Relaxed structures from a DFT study of MoN(CO)2 adsorbed on Mo/N-terminated β-Mo2N(001)

They can include metastable forms and reference structures, such as a clean host or a free molecule. Learned potentials proposed many of the starting structures, and made any amorphous part.

A slab (C2Mo73N37O2), relaxed in rev-vdW-DF2 with the first 72 atoms held:
114
Lattice="12.0037 0 0 -3.0009 9.0027 0 0 0 27.5" pbc="T T F"
Mo 1.511 1.5 6
Mo 7.512 1.5 6
Mo -1.49 4.501 6
Mo 4.511 4.501 6
Mo 1.51 7.502 6
Mo 7.512 7.502 6
N 0.01 0 6.094
N 6.012 0 6.094
N 3.011 3.001 6.094
N 9.013 3.001 6.094
N 0.01 6.002 6.094
N 6.012 6.002 6.094
Mo 4.511 1.5 6.189
Mo 10.513 1.5 6.189
Mo 1.511 4.501 6.189
Mo 7.512 4.501 6.189
Mo -1.49 7.502 6.189
Mo 4.511 7.502 6.189
Mo 3.011 0 7.997
Mo 9.013 0 7.997
Mo 0.01 3.001 7.997
Mo 6.012 3.001 7.997
Mo 3.011 6.002 7.997
Mo 9.013 6.002 7.997
N 1.511 1.5 8.091
N 7.512 1.5 8.091
N -1.49 4.501 8.091
N 4.511 4.501 8.091
N 1.51 7.502 8.091
N 7.512 7.502 8.091
Mo 0.01 0 8.185
Mo 6.012 0 8.185
Mo 3.011 3.001 8.185
Mo 9.013 3.001 8.185
Mo 0.01 6.002 8.185
Mo 6.012 6.002 8.185
Mo 4.511 1.5 9.993
Mo 10.513 1.5 9.993
Mo 1.511 4.501 9.993
Mo 7.512 4.501 9.993
Mo -1.49 7.502 9.993
Mo 4.511 7.502 9.993
N 3.011 0 10.088
N 9.013 0 10.088
N 0.01 3.001 10.088
N 6.012 3.001 10.088
N 3.011 6.002 10.088
N 9.013 6.002 10.088
Mo 1.511 1.5 10.182
Mo 7.512 1.5 10.182
Mo -1.49 4.501 10.182
Mo 4.511 4.501 10.182
Mo 1.51 7.502 10.182
Mo 7.512 7.502 10.182
Mo 0.01 0 11.99
Mo 6.012 0 11.99
Mo 3.011 3.001 11.99
Mo 9.013 3.001 11.99
Mo 0.01 6.002 11.99
Mo 6.012 6.002 11.99
N 4.511 1.5 12.084
N 10.513 1.5 12.084
N 1.511 4.501 12.084
N 7.512 4.501 12.084
N -1.49 7.502 12.084
N 4.511 7.502 12.084
Mo 3.011 0 12.178
Mo 9.013 0 12.178
Mo 0.01 3.001 12.178
Mo 6.012 3.001 12.178
Mo 3.011 6.002 12.178
Mo 9.013 6.002 12.178
Mo 7.526 1.509 13.866
N 6.028 0.015 14.045
N 0.023 6.031 14.05
N 2.988 3.024 14.055
N 9.033 2.995 14.092
Mo -1.482 4.526 14.134
N 6.037 5.974 14.063
N -2.988 8.993 14.058
Mo 1.507 1.52 14.175
Mo 4.48 1.474 14.202
Mo 4.454 4.549 14.151
Mo 4.48 7.449 14.201
Mo 7.566 7.431 14.172
Mo 1.522 7.508 14.17
Mo 10.568 1.596 14.262
Mo 1.501 4.482 14.263
Mo 7.604 4.542 14.257
Mo -1.536 7.474 14.268
N 7.544 1.506 15.912
Mo 5.954 2.895 15.935
Mo 5.936 8.953 15.925
Mo 11.976 0.018 16.043
Mo 0.006 3.01 15.999
Mo 0.024 6.008 16.041
Mo 9.001 6.003 16.011
Mo 3.075 0.101 16.059
Mo 3.13 2.875 16.09
Mo 3.104 6.057 16.072
Mo 5.94 6.129 16.093
Mo 2.952 8.924 16.104
N 1.449 1.523 16.321
Mo 9.107 3.087 16.296
N 4.531 4.487 16.274
N -1.446 4.557 16.351
N 1.444 7.453 16.353
N 7.556 7.493 16.351
C 5.253 1.485 17.444
C 4.513 8.236 17.445
O 3.91 1.53 17.646
O 4.599 6.895 17.642
Mo 7.323 1.302 17.933
N 8.65 2.645 18.068

A slab (C2Mo73N37O2), relaxed in rev-vdW-DF2 with the first 72 atoms held:
114
Lattice="12.0037 0 0 -3.0009 9.0027 0 0 0 27.5" pbc="T T F"
Mo 1.511 1.5 6
Mo 7.512 1.5 6
Mo -1.49 4.501 6
Mo 4.511 4.501 6
Mo 1.51 7.502 6
Mo 7.512 7.502 6
N 0.01 0 6.094
N 6.012 0 6.094
N 3.011 3.001 6.094
N 9.013 3.001 6.094
N 0.01 6.002 6.094
N 6.012 6.002 6.094
Mo 4.511 1.5 6.189
Mo 10.513 1.5 6.189
Mo 1.511 4.501 6.189
Mo 7.512 4.501 6.189
Mo -1.49 7.502 6.189
Mo 4.511 7.502 6.189
Mo 3.011 0 7.997
Mo 9.013 0 7.997
Mo 0.01 3.001 7.997
Mo 6.012 3.001 7.997
Mo 3.011 6.002 7.997
Mo 9.013 6.002 7.997
N 1.511 1.5 8.091
N 7.512 1.5 8.091
N -1.49 4.501 8.091
N 4.511 4.501 8.091
N 1.51 7.502 8.091
N 7.512 7.502 8.091
Mo 0.01 0 8.185
Mo 6.012 0 8.185
Mo 3.011 3.001 8.185
Mo 9.013 3.001 8.185
Mo 0.01 6.002 8.185
Mo 6.012 6.002 8.185
Mo 4.511 1.5 9.993
Mo 10.513 1.5 9.993
Mo 1.511 4.501 9.993
Mo 7.512 4.501 9.993
Mo -1.49 7.502 9.993
Mo 4.511 7.502 9.993
N 3.011 0 10.088
N 9.013 0 10.088
N 0.01 3.001 10.088
N 6.012 3.001 10.088
N 3.011 6.002 10.088
N 9.013 6.002 10.088
Mo 1.511 1.5 10.182
Mo 7.512 1.5 10.182
Mo -1.49 4.501 10.182
Mo 4.511 4.501 10.182
Mo 1.51 7.502 10.182
Mo 7.512 7.502 10.182
Mo 0.01 0 11.99
Mo 6.012 0 11.99
Mo 3.011 3.001 11.99
Mo 9.013 3.001 11.99
Mo 0.01 6.002 11.99
Mo 6.012 6.002 11.99
N 4.511 1.5 12.084
N 10.513 1.5 12.084
N 1.511 4.501 12.084
N 7.512 4.501 12.084
N -1.49 7.502 12.084
N 4.511 7.502 12.084
Mo 3.011 0 12.178
Mo 9.013 0 12.178
Mo 0.01 3.001 12.178
Mo 6.012 3.001 12.178
Mo 3.011 6.002 12.178
Mo 9.013 6.002 12.178
Mo 7.537 7.51 13.871
N 6.01 0.006 14.046
N 3.022 3.015 14.043
N 9.027 3.006 14.045
Mo 1.521 1.514 14.068
Mo 7.453 1.546 14.103
Mo 4.486 4.528 14.147
N 0.014 6.001 14.068
N 6.031 6.029 14.098
N -2.976 8.999 14.082
Mo 10.597 1.554 14.235
Mo -1.46 4.48 14.167
Mo 7.516 4.491 14.247
Mo 1.506 7.531 14.184
Mo 4.524 1.472 14.266
Mo 1.503 4.506 14.277
Mo 4.477 7.448 14.253
Mo -1.476 7.543 14.277
Mo 8.979 0.009 15.916
N 7.588 7.618 15.93
Mo 0.016 2.982 15.995
Mo 3.066 3.006 16.034
Mo 6.007 2.977 15.955
Mo 9.055 2.978 16.025
Mo 8.899 5.914 16.044
Mo 2.97 5.986 15.96
Mo 0.002 8.986 15.992
Mo 5.994 5.828 16.147
Mo -0.054 6.014 16.055
Mo 3.112 8.925 16.117
N 1.587 1.551 16.208
N 7.474 1.571 16.248
Mo 0.048 0.085 16.299
N 1.496 7.497 16.33
N -1.469 4.47 16.351
N 4.472 4.491 16.352
N 7.428 5.781 17.595
C 5.238 8.28 17.827
Mo 7.142 7.636 17.907
O 3.998 8.352 18.048
C 11.791 0.071 18.239
O 8.336 8.894 19.368

A slab (C2Mo73N37O2), relaxed in rev-vdW-DF2 with the first 72 atoms held:
114
Lattice="12.0037 0 0 -3.0009 9.0027 0 0 0 27.5" pbc="T T F"
Mo 1.511 1.5 6
Mo 7.512 1.5 6
Mo -1.49 4.501 6
Mo 4.511 4.501 6
Mo 1.51 7.502 6
Mo 7.512 7.502 6
N 0.01 0 6.094
N 6.012 0 6.094
N 3.011 3.001 6.094
N 9.013 3.001 6.094
N 0.01 6.002 6.094
N 6.012 6.002 6.094
Mo 4.511 1.5 6.189
Mo 10.513 1.5 6.189
Mo 1.511 4.501 6.189
Mo 7.512 4.501 6.189
Mo -1.49 7.502 6.189
Mo 4.511 7.502 6.189
Mo 3.011 0 7.997
Mo 9.013 0 7.997
Mo 0.01 3.001 7.997
Mo 6.012 3.001 7.997
Mo 3.011 6.002 7.997
Mo 9.013 6.002 7.997
N 1.511 1.5 8.091
N 7.512 1.5 8.091
N -1.49 4.501 8.091
N 4.511 4.501 8.091
N 1.51 7.502 8.091
N 7.512 7.502 8.091
Mo 0.01 0 8.185
Mo 6.012 0 8.185
Mo 3.011 3.001 8.185
Mo 9.013 3.001 8.185
Mo 0.01 6.002 8.185
Mo 6.012 6.002 8.185
Mo 4.511 1.5 9.993
Mo 10.513 1.5 9.993
Mo 1.511 4.501 9.993
Mo 7.512 4.501 9.993
Mo -1.49 7.502 9.993
Mo 4.511 7.502 9.993
N 3.011 0 10.088
N 9.013 0 10.088
N 0.01 3.001 10.088
N 6.012 3.001 10.088
N 3.011 6.002 10.088
N 9.013 6.002 10.088
Mo 1.511 1.5 10.182
Mo 7.512 1.5 10.182
Mo -1.49 4.501 10.182
Mo 4.511 4.501 10.182
Mo 1.51 7.502 10.182
Mo 7.512 7.502 10.182
Mo 0.01 0 11.99
Mo 6.012 0 11.99
Mo 3.011 3.001 11.99
Mo 9.013 3.001 11.99
Mo 0.01 6.002 11.99
Mo 6.012 6.002 11.99
N 4.511 1.5 12.084
N 10.513 1.5 12.084
N 1.511 4.501 12.084
N 7.512 4.501 12.084
N -1.49 7.502 12.084
N 4.511 7.502 12.084
Mo 3.011 0 12.178
Mo 9.013 0 12.178
Mo 0.01 3.001 12.178
Mo 6.012 3.001 12.178
Mo 3.011 6.002 12.178
Mo 9.013 6.002 12.178
Mo 7.545 1.456 13.861
N 2.998 3.01 14.048
N 6.019 5.968 14.034
N 9.002 8.998 14.03
Mo 1.513 1.492 14.134
N 8.981 2.982 14.095
N -0.001 6.007 14.071
Mo 7.563 7.426 14.081
N 3.004 8.993 14.063
Mo 4.434 1.447 14.193
Mo 10.556 1.588 14.238
Mo 4.497 4.51 14.179
Mo 10.506 4.485 14.16
Mo 4.479 7.425 14.227
Mo 1.529 7.505 14.189
Mo 1.533 4.533 14.279
Mo 7.532 4.553 14.273
Mo -1.528 7.493 14.261
N 7.452 1.465 15.875
Mo 9.071 0.007 15.996
Mo 11.952 0.052 16.015
Mo 0.011 3.032 15.99
Mo 2.974 6.024 16.013
Mo 9.027 6.028 15.979
Mo 5.851 0.046 16.09
Mo 3.026 0.105 16.061
Mo 3.072 2.965 16.102
Mo -0.032 6.039 16.056
Mo 5.916 6.143 16.111
N 1.444 1.526 16.249
Mo 9.022 3.133 16.157
N 7.573 7.478 16.243
N 4.485 4.574 16.329
Mo 6.124 3.051 16.391
N -1.458 4.539 16.361
N 1.441 7.463 16.394
C 4.635 1.54 16.94
N 7.586 3.21 17.645
Mo 7.829 1.135 17.813
O 3.689 1.602 17.845
C 5.225 8.157 17.936
O 5.367 6.931 18.113

A slab (C2Mo73N37O2), relaxed in rev-vdW-DF2 with the first 72 atoms held:
114
Lattice="12.0037 0 0 -3.0009 9.0027 0 0 0 27.5" pbc="T T F"
Mo 1.511 1.5 6
Mo 7.512 1.5 6
Mo -1.49 4.501 6
Mo 4.511 4.501 6
Mo 1.51 7.502 6
Mo 7.512 7.502 6
N 0.01 0 6.094
N 6.012 0 6.094
N 3.011 3.001 6.094
N 9.013 3.001 6.094
N 0.01 6.002 6.094
N 6.012 6.002 6.094
Mo 4.511 1.5 6.189
Mo 10.513 1.5 6.189
Mo 1.511 4.501 6.189
Mo 7.512 4.501 6.189
Mo -1.49 7.502 6.189
Mo 4.511 7.502 6.189
Mo 3.011 0 7.997
Mo 9.013 0 7.997
Mo 0.01 3.001 7.997
Mo 6.012 3.001 7.997
Mo 3.011 6.002 7.997
Mo 9.013 6.002 7.997
N 1.511 1.5 8.091
N 7.512 1.5 8.091
N -1.49 4.501 8.091
N 4.511 4.501 8.091
N 1.51 7.502 8.091
N 7.512 7.502 8.091
Mo 0.01 0 8.185
Mo 6.012 0 8.185
Mo 3.011 3.001 8.185
Mo 9.013 3.001 8.185
Mo 0.01 6.002 8.185
Mo 6.012 6.002 8.185
Mo 4.511 1.5 9.993
Mo 10.513 1.5 9.993
Mo 1.511 4.501 9.993
Mo 7.512 4.501 9.993
Mo -1.49 7.502 9.993
Mo 4.511 7.502 9.993
N 3.011 0 10.088
N 9.013 0 10.088
N 0.01 3.001 10.088
N 6.012 3.001 10.088
N 3.011 6.002 10.088
N 9.013 6.002 10.088
Mo 1.511 1.5 10.182
Mo 7.512 1.5 10.182
Mo -1.49 4.501 10.182
Mo 4.511 4.501 10.182
Mo 1.51 7.502 10.182
Mo 7.512 7.502 10.182
Mo 0.01 0 11.99
Mo 6.012 0 11.99
Mo 3.011 3.001 11.99
Mo 9.013 3.001 11.99
Mo 0.01 6.002 11.99
Mo 6.012 6.002 11.99
N 4.511 1.5 12.084
N 10.513 1.5 12.084
N 1.511 4.501 12.084
N 7.512 4.501 12.084
N -1.49 7.502 12.084
N 4.511 7.502 12.084
Mo 3.011 0 12.178
Mo 9.013 0 12.178
Mo 0.01 3.001 12.178
Mo 6.012 3.001 12.178
Mo 3.011 6.002 12.178
Mo 9.013 6.002 12.178
Mo 7.488 7.507 13.905
N 9.001 2.996 14.036
N 0.016 5.996 14.048
Mo 1.534 1.476 14.14
N 3.01 2.993 14.069
Mo -1.428 4.457 14.09
N 5.993 5.994 14.072
N 3.007 9.001 14.067
N 8.993 8.978 14.103
Mo 7.485 1.518 14.15
Mo 10.517 1.515 14.243
Mo 7.438 4.436 14.228
Mo 4.526 4.495 14.188
Mo 1.508 7.476 14.187
Mo 4.517 1.498 14.277
Mo 1.498 4.524 14.274
Mo 4.487 7.468 14.266
Mo -1.459 7.556 14.262
Mo 9.023 5.963 15.894
N 7.395 7.32 15.921
Mo 3.049 0.015 15.963
Mo 0.019 3.03 15.952
Mo 5.998 2.993 16.002
Mo 8.977 3.018 16.018
Mo 3.013 6.009 16.004
Mo 9.111 0.084 16.096
Mo 2.99 3.023 16.058
Mo 5.912 5.917 16.117
Mo -0.103 6.083 16.117
Mo 3.069 8.975 16.058
Mo 0.046 0.222 16.153
N -1.457 4.429 16.238
N 1.576 1.531 16.343
N 7.496 1.522 16.337
N 1.524 7.498 16.338
N 4.435 4.438 16.413
N 10.583 0.236 17.527
C 9.73 6.675 17.89
Mo 7.826 7.31 17.874
O -1.045 6.573 18.091
C 6.788 5.864 18.882
O 6.231 5.077 19.539

A slab (C2Mo73N37O2), relaxed in rev-vdW-DF2 with the first 72 atoms held:
114
Lattice="12.0037 0 0 -3.0009 9.0027 0 0 0 27.5" pbc="T T F"
Mo 1.511 1.5 6
Mo 7.512 1.5 6
Mo -1.49 4.501 6
Mo 4.511 4.501 6
Mo 1.51 7.502 6
Mo 7.512 7.502 6
N 0.01 0 6.094
N 6.012 0 6.094
N 3.011 3.001 6.094
N 9.013 3.001 6.094
N 0.01 6.002 6.094
N 6.012 6.002 6.094
Mo 4.511 1.5 6.189
Mo 10.513 1.5 6.189
Mo 1.511 4.501 6.189
Mo 7.512 4.501 6.189
Mo -1.49 7.502 6.189
Mo 4.511 7.502 6.189
Mo 3.011 0 7.997
Mo 9.013 0 7.997
Mo 0.01 3.001 7.997
Mo 6.012 3.001 7.997
Mo 3.011 6.002 7.997
Mo 9.013 6.002 7.997
N 1.511 1.5 8.091
N 7.512 1.5 8.091
N -1.49 4.501 8.091
N 4.511 4.501 8.091
N 1.51 7.502 8.091
N 7.512 7.502 8.091
Mo 0.01 0 8.185
Mo 6.012 0 8.185
Mo 3.011 3.001 8.185
Mo 9.013 3.001 8.185
Mo 0.01 6.002 8.185
Mo 6.012 6.002 8.185
Mo 4.511 1.5 9.993
Mo 10.513 1.5 9.993
Mo 1.511 4.501 9.993
Mo 7.512 4.501 9.993
Mo -1.49 7.502 9.993
Mo 4.511 7.502 9.993
N 3.011 0 10.088
N 9.013 0 10.088
N 0.01 3.001 10.088
N 6.012 3.001 10.088
N 3.011 6.002 10.088
N 9.013 6.002 10.088
Mo 1.511 1.5 10.182
Mo 7.512 1.5 10.182
Mo -1.49 4.501 10.182
Mo 4.511 4.501 10.182
Mo 1.51 7.502 10.182
Mo 7.512 7.502 10.182
Mo 0.01 0 11.99
Mo 6.012 0 11.99
Mo 3.011 3.001 11.99
Mo 9.013 3.001 11.99
Mo 0.01 6.002 11.99
Mo 6.012 6.002 11.99
N 4.511 1.5 12.084
N 10.513 1.5 12.084
N 1.511 4.501 12.084
N 7.512 4.501 12.084
N -1.49 7.502 12.084
N 4.511 7.502 12.084
Mo 3.011 0 12.178
Mo 9.013 0 12.178
Mo 0.01 3.001 12.178
Mo 6.012 3.001 12.178
Mo 3.011 6.002 12.178
Mo 9.013 6.002 12.178
Mo 7.503 7.523 13.92
N 0.011 5.989 14.049
N 5.978 6.015 14.041
N 5.991 0.023 14.051
Mo 7.487 1.536 14.144
N 3.012 2.997 14.07
N 9.004 3.006 14.056
Mo -1.42 4.435 14.145
N 9 8.989 14.136
Mo 1.549 1.468 14.173
Mo 10.487 1.521 14.225
Mo 7.426 4.439 14.199
Mo 4.53 4.497 14.191
Mo 1.493 7.509 14.151
Mo 4.452 7.463 14.235
Mo -1.431 7.605 14.217
Mo 4.493 1.482 14.275
Mo 1.498 4.503 14.268
Mo 8.98 5.913 15.919
Mo 0.002 3.015 15.997
Mo 3.02 5.998 15.994
N 7.457 7.4 15.968
Mo -0.027 8.933 16.021
Mo 3.101 8.952 16.038
Mo 9.103 0.053 16.101
Mo 3.001 3.013 16.059
Mo 6.082 3.053 16.065
Mo 8.911 3.102 16.085
Mo 5.995 5.87 16.087
Mo -0.057 6.116 16.072
Mo 0.03 0.196 16.191
N 7.51 1.487 16.291
N -1.425 4.452 16.301
N 1.57 7.507 16.283
N 1.567 1.55 16.37
N 4.446 4.46 16.395
C 7.567 5.199 17.357
N 10.395 0.25 17.558
O 7.595 3.872 17.647
O -0.773 7.443 17.727
C -2.058 7.546 17.675
Mo 8.045 7.415 17.904
